Relaxed surfaces of Hg3Te8Na16 (I4/mmm)

Miller indices refer to the conventional cell with roughly a = 10.4 Å, c = 14.8 Å. A slab's termination, or an adsorbate's site, needn't be the most stable one. Unless it was free, the lattice is the bulk crystal's, which may come from another functional.

A (101) slab (6 Hg, 32 Na and 16 Te atoms), relaxed in r2SCAN+rVV10 with the first 28 atoms held:
54
Lattice="10.4321 0 0 5.216 9.0424 0 0 0 31.863" pbc="T T F"
Hg 5.216 6.034 11.671
Na 5.216 3.007 12.715
Na 10.432 3.033 12.72
Na 7.844 7.541 12.736
Na 13.02 7.541 12.736
Te 10.432 0.008 13.801
Te 7.854 4.546 13.777
Te 13.011 4.546 13.777
Te 10.432 9.018 13.778
Na 10.432 6.049 14.85
Na 2.599 1.497 14.853
Na 7.833 1.497 14.853
Na 5.216 6.062 14.873
Hg 5.216 3.025 15.932
Hg 10.432 3.025 15.932
Na 0 0.001 17.013
Na 7.833 4.552 17.01
Na 13.031 4.552 17.01
Na 10.432 9.03 16.99
Te 2.579 1.503 18.086
Te 7.854 1.503 18.086
Te 10.432 6.042 18.062
Te 5.216 6.074 18.085
Na 5.216 3.043 19.148
Na 10.432 3.017 19.143
Na 7.804 7.55 19.127
Na 13.06 7.55 19.127
Hg 5.216 0.016 20.192
Hg 5.216 0.005 7.107
Na 2.597 1.517 8.642
Na 7.835 1.517 8.642
Na 5.216 6.036 8.594
Na 10.432 6.024 8.645
Te 5.216 2.983 9.522
Te 7.853 7.561 9.519
Te 13.011 7.561 9.519
Te 10.432 3.018 9.568
Na 10.432 0.019 10.625
Na 7.839 4.526 10.612
Na 13.025 4.526 10.612
Na 10.432 9.041 10.625
Na 5.216 6.043 21.247
Na 10.432 6.038 21.228
Na 2.602 1.525 21.251
Na 7.83 1.525 21.251
Te 10.432 3.036 22.294
Te 5.216 3.066 22.346
Te 7.791 7.531 22.343
Te 13.073 7.531 22.343
Na 10.432 0.016 23.178
Na 2.621 4.535 23.214
Na 7.811 4.535 23.214
Na 5.216 0.028 23.287
Hg 10.432 6.033 24.731

A (101) slab (12 Hg, 64 Na and 32 Te atoms), relaxed in r2SCAN+rVV10:
108
Lattice="10.4321 0 0 0 18.0848 0 0 0 31.863" pbc="T T F"
Hg 0 18.082 7.103
Hg 5.216 18.081 7.074
Na 2.608 1.524 8.603
Na 7.824 1.524 8.603
Na 5.216 6.03 8.638
Na 0 15.059 8.608
Na 5.216 15.056 8.641
Na 0 6.026 8.683
Na 2.611 10.551 8.687
Na 7.821 10.551 8.687
Te 5.216 2.975 9.52
Te 2.578 7.554 9.5
Te 7.854 7.554 9.5
Te 0 12.022 9.511
Te 2.644 16.603 9.519
Te 7.788 16.603 9.519
Te 0 3.01 9.574
Te 5.216 12.055 9.572
Na 0 0.01 10.634
Na 5.216 0.003 10.617
Na 2.604 4.525 10.615
Na 7.828 4.525 10.615
Na 0 9.036 10.588
Na 5.216 9.037 10.618
Na 2.616 13.569 10.614
Na 7.816 13.569 10.614
Hg 5.216 6.02 11.745
Hg 0 15.079 11.729
Na 0 3.028 12.715
Na 5.216 2.986 12.702
Na 2.579 7.554 12.687
Na 7.853 7.554 12.687
Na 0 12.027 12.684
Na 5.216 12.064 12.708
Na 2.636 16.596 12.709
Na 7.796 16.596 12.709
Te 0 -0.001 13.811
Te 2.585 4.556 13.783
Te 7.847 4.556 13.783
Te 0 9.016 13.761
Te 5.216 9.037 13.804
Te 2.629 13.595 13.777
Te 7.803 13.595 13.777
Te 5.216 18.059 13.775
Na 0 6.054 14.843
Na 2.616 10.533 14.843
Na 7.816 10.533 14.843
Na 5.216 15.088 14.842
Na 2.6 1.498 14.851
Na 7.832 1.498 14.851
Na 5.216 6.07 14.914
Na 0 15.108 14.905
Hg 0 3.031 15.933
Hg 5.216 3.029 15.939
Hg 0 12.063 15.924
Hg 5.216 12.061 15.93
Na 0 9.022 16.949
Na 0 0.004 17.021
Na 2.6 4.559 17.02
Na 7.832 4.559 17.02
Na 5.216 9.038 17.02
Na 2.616 13.593 17.012
Na 7.816 13.593 17.012
Na 5.216 18.068 16.958
Te 2.587 1.497 18.086
Te 7.845 1.497 18.086
Te 0 6.055 18.059
Te 5.216 6.076 18.102
Te 2.631 10.536 18.08
Te 7.802 10.536 18.08
Te 0 15.118 18.088
Te 5.216 15.093 18.052
Na 5.216 12.064 19.148
Na 0 3.028 19.155
Na 5.216 3.065 19.179
Na 2.637 7.538 19.176
Na 7.795 7.538 19.176
Na 0 12.106 19.161
Na 2.58 16.581 19.154
Na 7.852 16.581 19.154
Hg 5.216 0.013 20.134
Hg 0 9.072 20.118
Na 2.6 1.523 21.249
Na 7.832 1.523 21.249
Na 0 6.055 21.245
Na 2.612 10.567 21.248
Na 7.82 10.567 21.248
Na 0 15.089 21.246
Na 5.216 15.081 21.229
Na 5.216 6.056 21.275
Te 0 3.037 22.291
Te 0 12.117 22.343
Te 5.216 12.081 22.289
Te 2.572 16.573 22.344
Te 7.86 16.573 22.344
Te 5.216 3.069 22.352
Te 2.638 7.538 22.363
Te 7.795 7.538 22.363
Na 0 0.036 23.222
Na 2.605 4.541 23.176
Na 7.827 4.541 23.176
Na 0 9.062 23.225
Na 5.216 9.065 23.18
Na 5.216 0.033 23.255
Na 2.608 13.568 23.26
Na 7.824 13.568 23.26
Hg 0 15.096 24.789
Hg 5.216 15.095 24.76

A (101) slab (6 Hg, 32 Na and 16 Te atoms), relaxed in r2SCAN+rVV10 with the first 27 atoms held:
54
Lattice="10.4321 0 0 5.216 9.0424 0 0 0 30.8041" pbc="T T F"
Na 2.588 1.524 11.677
Na 7.844 1.524 11.677
Na 10.432 6.032 11.656
Na 5.216 6.058 11.661
Te 5.216 3.033 12.742
Te 10.432 3 12.719
Te 7.795 7.571 12.718
Te 13.07 7.571 12.718
Na 5.216 0.044 13.814
Na 10.432 0.031 13.791
Na 2.617 4.522 13.794
Na 7.815 4.522 13.794
Hg 5.216 6.049 14.873
Hg 10.432 6.049 14.873
Na 10.432 3.012 15.932
Na 5.216 3.026 15.954
Na 7.815 7.577 15.951
Na 13.049 7.577 15.951
Te 10.432 0.024 17.003
Te 5.216 0.056 17.026
Te 2.638 4.528 17.027
Te 7.795 4.528 17.027
Na 2.628 1.533 18.068
Na 7.804 1.533 18.068
Na 5.216 6.041 18.084
Na 10.432 6.067 18.089
Hg 10.432 3.041 19.133
Na 5.216 0.02 7.592
Na 10.432 0.017 7.654
Na 7.821 4.537 7.659
Na 13.044 4.537 7.659
Te 2.58 1.543 8.466
Te 7.852 1.543 8.466
Te 5.216 6.044 8.522
Te 10.432 6.008 8.47
Na 5.216 3.031 9.572
Na 10.432 3.022 9.558
Na 7.819 7.559 9.557
Na 13.045 7.559 9.557
Hg 5.216 0.016 10.679
Na 5.216 0.028 20.18
Na 10.432 0.014 20.174
Na 7.811 4.549 20.19
Na 13.053 4.549 20.19
Te 5.216 6.057 21.239
Te 2.642 1.516 21.28
Te 7.79 1.516 21.28
Te 10.432 6.088 21.282
Na 5.216 3.053 22.174
Na 10.432 3.054 22.24
Na 7.826 7.548 22.194
Na 13.038 7.548 22.194
Hg 5.216 0.033 23.735
Hg 10.432 0.028 23.719

A (213) slab (12 Hg, 64 Na and 32 Te atoms), relaxed in r2SCAN+rVV10 with the first 41 atoms held:
108
Lattice="10.439 0 0 5.2126 22.737 0 0 0 27.9561" pbc="T T F"
Te 5.206 20.345 11.643
Te 10.425 20.386 11.634
Te 2.571 8.983 11.671
Te 7.848 8.984 11.672
Na 5.197 7.181 12.089
Na 10.438 7.198 12.074
Na 7.794 18.559 12.077
Na 13.056 18.554 12.054
Hg 7.819 5.387 12.49
Hg 10.425 16.756 12.49
Na 5.2 3.576 12.906
Na 10.441 3.593 12.892
Na 7.794 14.957 12.927
Na 13.056 14.952 12.903
Te 2.627 1.791 13.31
Te 7.789 1.79 13.308
Te 10.425 13.125 13.346
Te 5.206 13.166 13.337
Na 5.2 0.014 13.747
Na 5.214 22.728 13.741
Na 7.826 11.359 13.773
Na 13.024 11.355 13.754
Hg 13.031 20.944 14.183
Na 2.585 7.793 14.594
Na 7.826 7.797 14.613
Na 5.212 19.138 14.62
Na 10.41 19.161 14.626
Te 5.206 5.986 15.03
Te 10.425 6.027 15.021
Te 7.784 17.361 15.057
Te 13.061 17.361 15.059
Na 2.617 4.195 15.44
Na 7.794 4.2 15.464
Na 5.212 15.576 15.46
Na 10.41 15.558 15.475
Hg 10.425 2.396 15.877
Hg 13.031 13.765 15.877
Na 2.617 0.593 16.29
Na 7.794 0.598 16.313
Na 5.214 11.971 16.278
Na 10.412 11.954 16.293
Hg 2.624 4.39 7.15
Na 7.81 13.78 7.942
Na 13.038 13.786 7.947
Na 5.225 2.439 7.969
Na 10.413 2.45 7.959
Te 5.167 12.065 8.319
Te 10.461 12.057 8.298
Te 7.826 0.715 8.368
Te 2.591 0.759 8.385
Hg 5.224 8.393 8.667
Na 7.835 10.451 8.734
Hg 7.825 19.8 8.746
Na 2.58 10.483 8.813
Na 5.2 21.898 8.835
Na 10.423 21.92 8.843
Na 7.796 6.46 9.635
Na 10.408 17.85 9.604
Na 2.613 6.482 9.712
Na 5.216 17.834 9.687
Te 10.461 4.838 9.949
Te 13.06 16.2 9.933
Te 5.17 4.778 10.002
Te 7.783 16.184 9.955
Na 2.592 3.02 10.442
Na 7.819 2.995 10.409
Na 10.464 14.348 10.381
Na 5.169 14.371 10.396
Hg 7.813 12.641 10.876
Na 5.207 10.811 11.226
Na 10.425 10.81 11.198
Na 7.82 22.208 11.235
Na 13.028 22.207 11.201
Te 2.601 10.184 16.809
Te 7.798 10.171 16.786
Te 5.242 21.504 16.845
Te 10.383 21.548 16.819
Na 5.205 8.32 17.182
Na 10.423 8.358 17.204
Na 7.809 19.665 17.181
Na 13.041 19.703 17.196
Hg 2.59 6.521 17.504
Na 7.821 16.134 17.947
Na 5.237 4.775 17.975
Na 10.383 4.808 17.989
Na 13.032 16.16 17.965
Te 2.621 2.975 18.403
Te 7.792 2.954 18.425
Te 10.39 14.315 18.415
Te 5.241 14.376 18.37
Na 5.189 1.328 18.716
Na 7.795 12.707 18.677
Na 10.445 1.31 18.789
Na 13.054 12.715 18.763
Na 7.816 8.655 19.612
Na 5.212 19.978 19.608
Na 10.421 19.999 19.604
Na 2.587 8.687 19.696
Hg 5.186 10.76 19.691
Hg 7.809 22.113 19.693
Te 7.825 18.386 20.017
Te 13.028 18.427 20.02
Te 5.24 7.049 20.082
Te 10.389 7.081 20.091
Na 2.596 5.35 20.435
Na 7.814 5.345 20.428
Na 5.209 16.717 20.364
Na 10.425 16.705 20.371
